Relaxed structures from a DFT study of a Si dangling bond (backed by three N) near the interface of Si3N4 on the polar faces of Al0.25Ga0.75N

They can include metastable forms and reference structures, such as a clean host or a free molecule. Learned potentials proposed many of the starting structures, and made any amorphous part.

A periodic cell (Al20Ga55H20N146Si50, charge -1), relaxed in r2SCAN:
291
Lattice="11.4786 0 0 -0.4415 11.4701 0 -0.3003 -0.2072 23.7841" pbc="T T T"
H 7.293 10.316 0.016
N 10.198 1.2 0.475
N 0.057 6.629 0.558
N 9.178 4.408 0.683
N 6.992 1.983 0.794
N 3.833 2.71 0.837
N 0.753 3.522 0.837
N 6.094 5.027 0.77
N 2.131 8.897 0.838
N 10.566 9.678 0.822
N 4.31 11.075 0.767
N 8.306 7.369 0.923
N 5.248 8.041 0.907
N 1.638 0.415 0.952
N 3.106 5.804 0.957
N 7.471 10.425 1.005
Ga 8.748 2.498 1.229
Al 0.405 1.679 1.345
Ga 10.146 7.854 1.325
Al 9.252 10.968 1.304
Ga 6.537 0.276 1.41
Ga 3.367 0.888 1.426
Ga 5.688 3.192 1.39
Ga 2.579 4.092 1.45
Ga 10.955 4.873 1.395
Ga 7.838 5.568 1.442
Al 4.771 6.268 1.445
Ga 1.797 7.049 1.376
Al 0.841 10.184 1.403
Ga 6.991 8.636 1.534
Ga 3.907 9.332 1.485
N 8.792 2.515 3.25
N 9.229 10.938 3.229
N 0.358 1.755 3.267
N 10.966 4.845 3.311
N 10.104 7.841 3.291
N 0.862 10.073 3.319
N 6.527 0.205 3.365
N 3.493 0.952 3.379
N 5.661 3.322 3.355
N 2.576 4.055 3.403
N 7.826 5.547 3.369
N 4.828 6.33 3.371
N 1.739 7.113 3.376
N 6.949 8.614 3.447
N 3.898 9.32 3.415
Ga 1.685 0.444 3.907
Ga 10.097 1.242 3.935
Ga 6.998 2.013 3.919
Ga 9.203 4.285 3.946
Al 3.045 5.828 3.917
Ga 10.547 9.649 3.922
Ga 3.903 2.752 3.981
Ga 0.805 3.518 3.96
Al 6.089 5.056 3.97
Ga -0.032 6.608 3.987
Ga 8.333 7.343 3.97
Al 5.217 8.079 4.008
Al 2.139 8.856 3.991
Ga 7.456 10.436 3.961
Ga 4.346 11.143 4.027
N 2.998 5.843 5.846
N 1.692 0.46 5.886
N 10.096 1.228 5.891
N 6.986 1.958 5.896
N 3.894 2.75 5.926
N 0.774 3.544 5.918
N 9.252 4.3 5.899
N 6.105 5.043 5.856
N -0.031 6.558 5.94
N 8.335 7.361 5.909
N 5.19 8.13 5.889
N 2.164 8.853 5.895
N 10.535 9.652 5.877
N 7.421 10.457 5.916
N 4.368 11.129 5.981
Al 6.546 0.214 6.526
Ga 8.759 2.499 6.508
Ga 5.668 3.259 6.529
Ga 2.568 4.051 6.52
Al 10.982 4.802 6.519
Ga 7.872 5.558 6.493
Ga 4.773 6.32 6.514
Al 1.721 7.096 6.488
Ga 10.113 7.874 6.528
Ga 6.976 8.645 6.5
Al 3.892 9.367 6.52
Ga 0.83 10.146 6.545
Ga 9.21 10.916 6.538
Ga 3.451 0.964 6.558
Ga 0.384 1.738 6.553
N 6.534 0.218 8.431
N 10.99 4.791 8.414
N 7.823 5.554 8.429
N 1.724 7.097 8.378
N 6.942 8.628 8.444
N 3.919 9.331 8.409
N 3.419 1.003 8.522
N 0.414 1.701 8.525
N 8.754 2.503 8.451
N 5.627 3.286 8.488
N 2.608 4.007 8.482
N 4.825 6.316 8.473
N 10.104 7.912 8.469
N 0.843 10.192 8.517
N 9.209 10.915 8.49
Ga 9.197 4.313 9.027
Ga -0.041 6.603 9.026
Ga 8.312 7.361 9.012
Al 5.218 8.092 9.027
Ga 10.084 1.236 9.108
Ga 6.977 2.001 9.092
Al 3.895 2.758 9.104
Ga 0.838 3.518 9.133
Al 6.104 5.034 9.051
Ga 3.018 5.816 9.091
Ga 2.15 8.859 9.113
Ga 7.424 10.411 9.084
Ga 4.306 11.136 9.065
Al 1.714 0.453 9.166
Ga 10.556 9.695 9.191
N 9.19 4.316 10.948
N 6.123 5.004 10.943
N -0.021 6.643 10.946
N 8.339 7.384 10.917
N 5.204 8.09 10.911
N 3.898 2.767 11.002
N 2.959 5.843 11.036
N 7.423 10.415 11.044
N 4.258 11.052 11.003
N 1.679 0.453 11.085
N 10.062 1.297 11.051
N 7.034 1.986 11.06
N 0.812 3.495 11.131
N 2.174 8.808 11.078
N 10.552 9.757 11.206
Ga 10.962 4.869 11.534
Ga 6.458 0.174 11.593
Al 8.782 2.583 11.579
Ga 5.663 3.233 11.639
Ga 7.856 5.625 11.584
Ga 4.778 6.277 11.56
Ga 10.094 7.901 11.602
Ga 6.977 8.598 11.562
Al 3.923 9.27 11.609
Ga 3.465 0.969 11.713
Al 0.346 1.705 11.652
Al 1.663 7.073 11.68
Ga 2.597 4.059 11.788
Ga 9.123 11.028 11.764
Ga 0.938 10.119 11.876
H 0.224 1.498 13.227
H 3.668 1.116 13.285
N 6.086 0.032 13.422
N 8.94 2.95 13.381
N 6.971 8.284 13.441
N 10.786 5.205 13.456
N 8.069 5.776 13.494
N 4.995 6.119 13.454
N 1.383 7.16 13.547
N 9.986 7.82 13.489
N 4.051 8.703 13.549
N 5.564 3.152 13.73
N 2.935 4.282 13.658
N 9.016 0 13.8
N 1.563 9.84 13.813
H 6.535 3.41 13.947
H -0.027 4.537 13.881
Si 9.139 4.571 13.939
Si 8.389 7.424 14.01
Si 5.482 7.628 14.049
H 4.252 9.634 13.952
Si -0.223 6.848 14.128
Si 4.536 4.669 14.218
H 0.429 2.647 14.303
Si 2.375 8.351 14.317
H 9.313 10.977 14.358
Si 5.61 1.357 14.468
Si 6.948 11.19 14.486
Si 8.837 1.73 14.567
N 0.535 3.392 15.004
N 7.262 1.395 15.147
Si 2.156 3.902 15.127
Si 0.891 10.611 15.115
N 1.524 0.813 15.381
N 10.665 10.658 15.534
N 9.183 4.318 15.601
N 3.362 2.747 15.709
N 8.463 7.876 15.701
N 4.659 0.475 15.776
N 10.09 1.839 15.766
N 5.683 7.668 15.753
N 6.573 10.182 15.778
N 4.679 4.853 15.942
N -0.402 6.8 15.874
Si 10.599 3.463 16.036
N 2.803 8.057 15.995
Si -0.104 0.815 16.143
Si 3.022 1.186 16.15
H 8.986 5.09 16.228
N 1.917 5.253 16.248
Si 7.038 8.594 16.303
Si 4.531 3.364 16.845
Si 9.779 7.583 16.77
Si 4.366 7.926 16.75
N 1.279 10.026 16.751
Si 5.273 10.868 16.792
H 6.426 2.093 16.939
Si 0.466 5.754 17.019
Si 3.408 5.402 17.055
Si -0.375 10.205 17.158
N 4.239 9.579 17.384
N 11.045 4.215 17.474
Si 2.503 9.163 17.455
N 5.688 2.383 17.585
N 2.595 1.358 17.797
N 10.291 8.928 17.801
N -0.149 0.329 17.863
N 3.991 6.715 17.945
N 6.86 0.139 18.041
N 9.346 6.446 17.952
N 7.123 8.827 17.993
N 3.479 4.012 18.056
H 2.039 0.621 18.202
H 8.706 2.134 18.541
N 0.567 6.739 18.456
Si 7.738 6.051 18.568
Si 2.669 2.74 18.804
Si 7.374 10.371 18.759
Si 9.985 3.917 18.904
Si 5.923 1.292 19.019
N 9.618 2.217 18.984
N 8.302 4.451 19.151
Si 10.501 6.509 19.223
N 2.093 8.845 19.186
Si 10.352 0.703 19.279
N 8.984 10.689 19.381
Si 6.543 8.017 19.497
Si 10.113 9.306 19.509
Si 4.271 6.285 19.66
N 4.997 -0.056 19.815
N 1.29 3.03 19.824
Si 1.582 7.264 19.791
N 10.887 4.977 19.941
N 3.802 2.308 19.997
N 5.398 4.908 20.044
N 2.545 5.86 20.121
N 4.906 7.914 20.092
N 6.397 2.497 20.24
N 7.535 6.852 20.234
N 9.917 7.787 20.191
N 6.653 9.704 20.174
Si 7.098 4.09 20.278
N 2.149 0.319 20.37
Si 1.725 10.06 20.435
Si 1.096 4.66 20.453
N -0.02 9.901 20.459
Si 4.894 3.37 20.626
Si 4.828 9.7 20.641
Si 3.784 0.737 20.651
Si 1.132 1.6 20.906
N 10.991 0.95 20.998
H -0.377 10.714 20.973
N 0.716 7.379 21.441
Si 8.717 7.407 21.361
H 0.164 8.236 21.395
N 3.157 9.869 21.518
Si 7.285 10.09 21.759
N 8.363 0.304 21.995
N 7.35 4.332 22.039
N 0.776 4.829 22.18
N 8.288 8.809 22.227
N 4.076 0.935 22.335
H 7.546 0.862 22.265
N 4.514 3.64 22.288
N 9.569 6.045 22.256
N 5.55 10.136 22.263
Si 9.802 1.268 22.357
N 1.669 2.293 22.4
N 10.107 3.043 22.387
H 5.453 6.147 22.409
Si -0.15 6.246 22.509
Si 8.961 4.422 22.683
Si 5.769 4.757 22.792
Si 4.064 10.815 22.791
Si 3.426 2.407 22.896
Si 0.371 3.352 22.892
H 1.902 8.664 23.599
H 10.179 9.441 23.581
H 7.953 7.319 23.695
H 4.98 7.893 23.67

A periodic cell (Al20Ga55H20N146Si50, charge +1), relaxed in r2SCAN:
291
Lattice="11.4786 0 0 -0.4415 11.4701 0 -0.3003 -0.2072 23.7841" pbc="T T T"
H 7.274 10.311 0.016
N 10.192 1.204 0.464
N 0.041 6.638 0.534
N 9.169 4.414 0.679
N 6.985 1.984 0.768
N 3.826 2.72 0.831
N 0.745 3.526 0.835
N 6.085 5.03 0.768
N 2.123 8.903 0.838
N 10.561 9.685 0.817
N 4.299 11.085 0.777
N 1.632 0.421 0.93
N 3.098 5.81 0.928
N 8.3 7.373 0.922
N 5.241 8.046 0.907
N 7.466 10.425 1
Ga 8.732 2.5 1.248
Ga 10.137 7.865 1.337
Al 9.247 10.971 1.314
Ga 6.535 0.282 1.424
Ga 3.352 0.899 1.442
Al 0.402 1.68 1.353
Ga 5.684 3.188 1.401
Ga 10.949 4.874 1.404
Ga 1.794 7.054 1.378
Al 0.839 10.194 1.413
Ga 2.578 4.105 1.458
Ga 7.829 5.575 1.454
Al 4.756 6.274 1.452
Ga 6.981 8.636 1.548
Ga 3.899 9.334 1.498
N 8.787 2.518 3.248
N 9.226 10.941 3.228
N 0.356 1.757 3.266
N 10.962 4.849 3.31
N 10.101 7.846 3.289
N 0.86 10.081 3.32
N 6.526 0.21 3.367
N 3.487 0.958 3.382
N 5.66 3.323 3.353
N 2.574 4.061 3.401
N 7.822 5.549 3.37
N 4.82 6.331 3.369
N 1.734 7.115 3.368
N 3.895 9.324 3.419
N 6.946 8.616 3.451
Ga 1.681 0.449 3.925
Ga 10.097 1.245 3.942
Ga 6.995 2.016 3.935
Al 3.039 5.832 3.931
Ga 10.546 9.654 3.93
Ga 3.9 2.757 3.989
Ga 0.803 3.52 3.966
Ga 9.2 4.289 3.954
Al 6.083 5.059 3.976
Ga -0.034 6.612 3.993
Ga 8.331 7.346 3.979
Al 5.213 8.081 4.015
Al 2.135 8.86 3.997
Ga 7.454 10.438 3.97
Ga 4.342 11.148 4.034
N 1.693 0.463 5.893
N 10.097 1.23 5.892
N 6.987 1.96 5.902
N 3.894 2.753 5.929
N 0.774 3.546 5.919
N 9.252 4.301 5.9
N 6.105 5.045 5.858
N 2.997 5.846 5.851
N -0.031 6.561 5.941
N 8.336 7.362 5.912
N 5.19 8.131 5.893
N 2.163 8.855 5.897
N 10.536 9.654 5.88
N 7.422 10.458 5.919
N 4.368 11.132 5.984
Al 6.547 0.215 6.531
Ga 8.761 2.501 6.514
Ga 5.669 3.261 6.534
Ga 2.569 4.053 6.524
Al 10.982 4.804 6.523
Ga 7.873 5.559 6.497
Ga 4.774 6.322 6.519
Al 1.72 7.098 6.493
Ga 10.113 7.876 6.532
Ga 6.976 8.645 6.504
Al 3.893 9.368 6.524
Ga 9.211 10.919 6.541
Ga 3.453 0.966 6.564
Ga 0.384 1.74 6.56
Ga 0.832 10.148 6.551
N 6.538 0.216 8.435
N 10.993 4.792 8.419
N 7.828 5.555 8.433
N 1.727 7.098 8.382
N 6.946 8.626 8.447
N 3.923 9.33 8.414
N 3.424 1.003 8.527
N 0.42 1.701 8.532
N 8.759 2.503 8.455
N 5.633 3.284 8.492
N 2.612 4.008 8.484
N 4.828 6.317 8.477
N 10.107 7.913 8.473
N 0.849 10.195 8.525
N 9.214 10.917 8.493
Ga 9.2 4.312 9.028
Al 6.109 5.034 9.047
Ga -0.038 6.605 9.025
Ga 8.316 7.361 9.013
Al 5.223 8.092 9.029
Ga 10.09 1.237 9.11
Ga 6.982 1.998 9.091
Al 3.9 2.758 9.101
Ga 0.843 3.518 9.131
Ga 3.022 5.816 9.088
Ga 2.155 8.859 9.112
Ga 7.43 10.408 9.079
Ga 4.311 11.135 9.062
Al 1.721 0.456 9.172
Ga 10.561 9.695 9.185
N 6.13 5.002 10.941
N 8.345 7.382 10.925
N 5.213 8.088 10.918
N 3.905 2.765 11.003
N 9.195 4.312 10.953
N 2.967 5.843 11.037
N -0.016 6.645 10.95
N 7.435 10.409 11.042
N 4.264 11.05 11.005
N 1.697 0.459 11.107
N 10.073 1.297 11.056
N 7.042 1.977 11.064
N 0.82 3.498 11.133
N 2.182 8.807 11.083
N 10.562 9.757 11.208
Ga 10.967 4.868 11.518
Ga 6.47 0.162 11.583
Al 8.787 2.578 11.577
Ga 5.675 3.231 11.624
Ga 7.861 5.62 11.576
Ga 4.785 6.272 11.551
Ga 10.1 7.904 11.595
Ga 6.984 8.598 11.56
Al 3.93 9.268 11.604
Ga 3.49 0.972 11.703
Al 0.354 1.711 11.656
Al 1.672 7.071 11.672
Ga 9.134 11.025 11.747
Ga 2.606 4.06 11.775
Ga 0.945 10.118 11.862
H 0.227 1.52 13.236
H 3.812 1.149 13.299
N 6.09 -0.022 13.413
N 8.937 2.945 13.388
N 10.79 5.203 13.45
N 8.072 5.772 13.496
N 5.009 6.105 13.452
N 1.396 7.147 13.549
N 9.992 7.822 13.494
N 6.978 8.286 13.454
N 4.057 8.687 13.562
N 5.578 3.139 13.716
N 2.959 4.27 13.652
N 9.015 -0.003 13.804
N 1.575 9.829 13.819
H 6.551 3.377 13.941
H -0.015 4.538 13.86
Si 9.143 4.566 13.928
H 4.264 9.625 13.948
Si 8.394 7.415 13.994
Si 5.488 7.613 14.037
Si -0.215 6.842 14.101
Si 4.565 4.647 14.202
H 0.444 2.652 14.28
Si 2.383 8.342 14.313
H 9.314 10.969 14.349
Si 5.568 1.324 14.409
Si 6.95 11.18 14.479
Si 8.821 1.718 14.561
N 0.553 3.386 14.997
N 7.237 1.378 15.131
Si 2.177 3.892 15.107
Si 0.89 10.601 15.106
N 1.512 0.804 15.372
N 10.663 10.64 15.539
N 9.203 4.327 15.601
N 3.365 2.73 15.705
N 8.463 7.857 15.712
N 4.641 0.448 15.763
N 10.082 1.838 15.77
N 5.69 7.638 15.757
N 6.585 10.173 15.791
N 4.725 4.821 15.942
N -0.381 6.797 15.865
Si 10.616 3.458 16.007
N 2.803 8.044 16.013
Si -0.113 0.806 16.127
Si 3.011 1.169 16.137
H 9.049 5.125 16.199
N 1.966 5.254 16.236
Si 7.028 8.586 16.28
Si 9.816 7.611 16.724
Si 4.369 7.926 16.744
Si 4.537 3.329 16.83
N 1.284 10.029 16.755
Si 5.257 10.861 16.765
H 6.409 2.04 16.903
Si 3.461 5.385 17.043
Si 0.521 5.761 16.98
Si -0.364 10.205 17.156
N 11.084 4.22 17.449
Si 2.51 9.169 17.447
N 4.248 9.568 17.392
N 5.696 2.351 17.573
N 2.585 1.349 17.787
N 10.303 8.915 17.798
N -0.156 0.318 17.863
N 9.397 6.447 17.927
N 4.08 6.689 17.95
N 6.848 0.109 18.025
N 7.078 8.73 18.009
N 3.495 3.999 18.05
H 2.032 0.611 18.196
H 8.769 2.153 18.443
N 0.631 6.757 18.423
Si 7.366 10.353 18.727
Si 2.654 2.733 18.781
Si 10.13 3.865 18.885
Si 8.146 6.042 18.904
Si 5.912 1.267 18.997
N 9.639 2.213 18.968
N 8.347 4.435 19.212
Si 10.631 6.533 19.236
N 2.105 8.855 19.191
Si 10.354 0.685 19.276
N 8.966 10.669 19.357
Si 10.098 9.304 19.493
Si 6.454 8.154 19.567
Si 4.267 6.276 19.672
N 4.961 -0.055 19.804
N 1.266 3.031 19.806
Si 1.625 7.276 19.794
N 10.931 4.987 19.923
N 3.772 2.314 19.992
N 5.421 4.904 20.01
N 2.564 5.856 20.129
N 4.867 7.928 20.132
N 6.377 2.477 20.217
N 7.439 6.889 20.153
N 9.866 7.763 20.157
N 6.627 9.763 20.168
Si 7.072 4.035 20.31
N 2.123 0.319 20.361
Si 1.706 10.068 20.437
Si 1.132 4.652 20.477
N -0.045 9.877 20.462
Si 4.865 3.374 20.608
Si 3.755 0.749 20.651
Si 4.754 9.755 20.662
Si 1.111 1.598 20.906
N 10.97 0.938 20.991
H -0.405 10.693 20.977
N 0.687 7.36 21.386
Si 8.719 7.408 21.385
H 0.168 8.239 21.359
N 3.122 9.885 21.533
Si 7.238 10.128 21.769
N 8.347 0.306 22.006
N 7.341 4.326 22.031
N 0.768 4.833 22.18
N 9.542 6.04 22.215
N 8.204 8.786 22.175
N 4.06 0.949 22.326
N 4.496 3.657 22.263
N 5.516 10.161 22.253
H 7.55 0.847 22.367
Si 9.795 1.264 22.38
N 1.657 2.305 22.384
N 10.1 3.047 22.369
H 5.47 6.142 22.386
Si -0.157 6.246 22.513
Si 8.949 4.403 22.698
Si 5.752 4.754 22.807
Si 4.036 10.839 22.819
Si 3.412 2.418 22.899
Si 0.363 3.353 22.9
H 1.903 8.68 23.601
H 10.221 9.463 23.577
H 7.928 7.309 23.697
H 4.967 7.896 23.67

A periodic cell (Al20Ga55H20N146Si50, net moment 1 μB), relaxed in r2SCAN:
291
Lattice="11.4786 0 0 -0.4415 11.4701 0 -0.3003 -0.2072 23.7841" pbc="T T T"
H 7.276 10.319 0.019
N 10.195 1.203 0.474
N 0.044 6.634 0.544
N 9.173 4.412 0.681
N 6.989 1.984 0.781
N 3.83 2.718 0.835
N 0.749 3.525 0.838
N 6.089 5.03 0.769
N 2.125 8.901 0.838
N 10.562 9.684 0.819
N 4.303 11.083 0.777
N 1.635 0.42 0.943
N 3.101 5.808 0.943
N 8.303 7.373 0.92
N 5.243 8.045 0.908
N 7.467 10.426 1.004
Ga 8.74 2.501 1.241
Ga 10.14 7.861 1.331
Al 9.249 10.971 1.311
Ga 6.535 0.281 1.422
Ga 3.358 0.897 1.436
Al 0.403 1.682 1.353
Ga 5.687 3.191 1.397
Ga 10.95 4.875 1.4
Ga 7.834 5.574 1.446
Al 4.763 6.272 1.449
Ga 1.792 7.052 1.375
Al 0.839 10.191 1.41
Ga 2.578 4.101 1.456
Ga 6.986 8.636 1.541
Ga 3.901 9.334 1.494
N 9.227 10.94 3.23
N 0.357 1.757 3.269
N 8.789 2.518 3.251
N 10.964 4.848 3.312
N 10.102 7.845 3.291
N 0.86 10.079 3.321
N 6.526 0.209 3.369
N 3.49 0.957 3.382
N 5.661 3.324 3.355
N 2.575 4.059 3.403
N 7.824 5.55 3.369
N 4.823 6.331 3.371
N 1.735 7.115 3.371
N 6.947 8.616 3.449
N 3.896 9.323 3.419
Ga 1.683 0.448 3.918
Ga 10.096 1.244 3.94
Ga 6.996 2.016 3.93
Al 3.041 5.831 3.925
Ga 10.546 9.652 3.928
Ga 3.901 2.756 3.987
Ga 0.804 3.52 3.965
Ga 9.201 4.288 3.951
Al 6.086 5.059 3.973
Ga -0.033 6.611 3.991
Ga 8.331 7.345 3.976
Al 5.215 8.081 4.013
Al 2.136 8.859 3.995
Ga 7.455 10.437 3.967
Ga 4.343 11.146 4.032
N 2.998 5.846 5.85
N 1.692 0.462 5.891
N 10.096 1.229 5.893
N 6.987 1.96 5.901
N 3.894 2.752 5.929
N 0.774 3.546 5.92
N 9.252 4.302 5.901
N 6.105 5.045 5.858
N -0.032 6.56 5.942
N 8.335 7.362 5.912
N 5.19 8.131 5.892
N 2.163 8.854 5.897
N 10.535 9.653 5.88
N 7.421 10.458 5.92
N 4.368 11.131 5.984
Al 6.546 0.215 6.531
Ga 8.76 2.501 6.513
Ga 5.668 3.261 6.534
Ga 2.568 4.053 6.524
Al 10.982 4.803 6.523
Ga 7.873 5.559 6.497
Ga 4.773 6.322 6.518
Al 1.72 7.097 6.492
Ga 10.113 7.875 6.532
Ga 6.976 8.645 6.504
Al 3.892 9.368 6.524
Ga 0.831 10.147 6.55
Ga 9.21 10.918 6.542
Ga 3.452 0.966 6.563
Ga 0.384 1.74 6.558
N 6.536 0.217 8.435
N 10.991 4.792 8.418
N 7.826 5.555 8.433
N 1.726 7.097 8.382
N 6.944 8.627 8.448
N 3.921 9.33 8.414
N 3.421 1.003 8.526
N 0.417 1.701 8.53
N 8.757 2.503 8.455
N 5.63 3.285 8.492
N 2.61 4.008 8.485
N 4.827 6.317 8.477
N 10.106 7.912 8.473
N 0.846 10.193 8.523
N 9.211 10.916 8.494
Ga 9.199 4.313 9.03
Ga -0.039 6.604 9.028
Ga 8.314 7.361 9.015
Al 5.221 8.092 9.03
Ga 10.087 1.237 9.111
Ga 6.98 1.999 9.093
Al 3.897 2.758 9.104
Ga 0.841 3.518 9.134
Al 6.106 5.034 9.051
Ga 3.02 5.816 9.092
Ga 2.153 8.859 9.114
Ga 7.427 10.409 9.085
Ga 4.308 11.136 9.066
Al 1.717 0.455 9.171
Ga 10.559 9.694 9.19
N 6.127 5.002 10.945
N 8.342 7.382 10.924
N 5.209 8.088 10.917
N 3.901 2.766 11.004
N 9.193 4.314 10.953
N 2.964 5.843 11.039
N -0.018 6.643 10.95
N 7.429 10.412 11.046
N 4.261 11.05 11.007
N 1.686 0.455 11.096
N 10.067 1.297 11.056
N 7.038 1.982 11.065
N 0.817 3.496 11.134
N 2.178 8.807 11.082
N 10.557 9.756 11.21
Ga 10.966 4.868 11.528
Ga 6.463 0.168 11.591
Al 8.785 2.58 11.58
Ga 5.668 3.231 11.632
Ga 7.859 5.622 11.583
Ga 4.782 6.274 11.558
Ga 10.097 7.902 11.603
Ga 6.981 8.597 11.564
Al 3.927 9.269 11.609
Ga 3.475 0.97 11.713
Al 0.351 1.707 11.657
Al 1.668 7.072 11.678
Ga 2.603 4.059 11.785
Ga 9.129 11.026 11.757
Ga 0.942 10.118 11.871
H 0.226 1.509 13.234
H 3.719 1.126 13.291
N 6.091 0.009 13.423
N 8.939 2.947 13.387
N 10.79 5.203 13.455
N 8.071 5.774 13.498
N 5.005 6.111 13.455
N 9.99 7.82 13.496
N 6.976 8.285 13.451
N 1.392 7.153 13.55
N 4.055 8.695 13.559
N 5.573 3.143 13.728
N 2.95 4.278 13.66
N 9.019 -0.002 13.804
N 1.571 9.833 13.818
H 6.546 3.393 13.945
H -0.019 4.537 13.873
Si 9.144 4.568 13.935
Si 8.392 7.419 14.006
Si 5.486 7.62 14.045
H 4.258 9.629 13.953
Si -0.217 6.844 14.118
Si 4.553 4.658 14.213
H 0.441 2.653 14.296
Si 2.38 8.345 14.319
Si 5.602 1.344 14.449
H 9.318 10.973 14.355
Si 6.954 11.183 14.487
Si 8.835 1.723 14.566
N 0.548 3.391 15.005
N 7.257 1.385 15.147
Si 2.169 3.901 15.122
Si 0.892 10.607 15.111
N 1.521 0.809 15.378
N 10.666 10.651 15.536
N 9.197 4.322 15.603
N 3.366 2.741 15.711
N 8.462 7.863 15.713
N 4.654 0.465 15.772
N 10.091 1.839 15.77
N 5.686 7.653 15.758
N 6.584 10.177 15.791
N 4.706 4.838 15.946
N -0.387 6.797 15.871
Si 10.611 3.461 16.027
N 2.804 8.049 16.009
Si -0.105 0.812 16.137
Si 3.019 1.18 16.145
H 9.029 5.113 16.212
N 1.946 5.256 16.25
Si 7.032 8.587 16.297
Si 9.802 7.591 16.75
Si 4.537 3.348 16.841
Si 4.369 7.929 16.751
N 1.281 10.027 16.754
Si 5.265 10.865 16.78
H 6.423 2.068 16.926
Si 0.495 5.756 17.007
Si 3.441 5.396 17.055
Si -0.37 10.204 17.156
N 4.242 9.577 17.389
N 11.066 4.214 17.468
Si 2.505 9.167 17.454
N 5.695 2.368 17.582
N 2.592 1.354 17.794
N 10.296 8.921 17.798
N -0.151 0.322 17.864
N 9.385 6.443 17.942
N 6.852 0.122 18.035
N 4.051 6.703 17.953
N 7.082 8.767 18.011
N 3.491 4.007 18.057
H 2.034 0.618 18.199
N 0.596 6.747 18.447
H 8.738 2.14 18.494
Si 7.902 6.016 18.655
Si 7.369 10.361 18.74
Si 2.665 2.737 18.795
Si 10.051 3.892 18.902
Si 5.917 1.281 19.011
N 9.63 2.211 18.979
N 8.339 4.442 19.188
Si 10.554 6.514 19.228
N 2.101 8.851 19.192
Si 10.354 0.691 19.278
N 8.975 10.675 19.365
Si 10.108 9.301 19.501
Si 6.498 8.118 19.572
Si 4.268 6.283 19.675
N 4.977 -0.056 19.813
N 1.286 3.031 19.82
Si 1.598 7.271 19.797
N 10.913 4.979 19.935
N 3.798 2.311 19.99
N 5.417 4.91 20.023
N 2.557 5.862 20.129
N 7.497 6.87 20.137
N 4.888 7.927 20.126
N 6.393 2.486 20.231
N 9.898 7.775 20.177
N 6.637 9.752 20.177
Si 7.099 4.057 20.294
N 2.137 0.322 20.367
Si 1.714 10.067 20.438
Si 1.114 4.657 20.468
N -0.031 9.893 20.458
Si 4.886 3.376 20.614
Si 3.77 0.747 20.654
Si 4.781 9.739 20.659
Si 1.122 1.601 20.908
N 10.981 0.943 20.997
H -0.391 10.708 20.971
Si 8.703 7.387 21.342
N 0.704 7.374 21.422
H 0.163 8.238 21.382
N 3.136 9.882 21.531
Si 7.26 10.103 21.774
N 8.36 0.294 22.012
N 7.346 4.329 22.035
N 0.771 4.832 22.183
N 9.549 6.037 22.227
N 8.219 8.767 22.187
H 7.556 0.84 22.342
N 4.069 0.946 22.333
N 4.506 3.652 22.272
N 5.529 10.152 22.264
Si 9.802 1.263 22.373
N 1.663 2.3 22.395
N 10.104 3.042 22.38
H 5.468 6.146 22.397
Si -0.16 6.247 22.508
Si 8.955 4.411 22.69
Si 5.762 4.756 22.799
Si 4.048 10.832 22.811
Si 3.419 2.417 22.898
Si 0.367 3.354 22.898
H 1.9 8.673 23.601
H 10.205 9.453 23.579
H 7.944 7.322 23.693
H 4.972 7.898 23.671
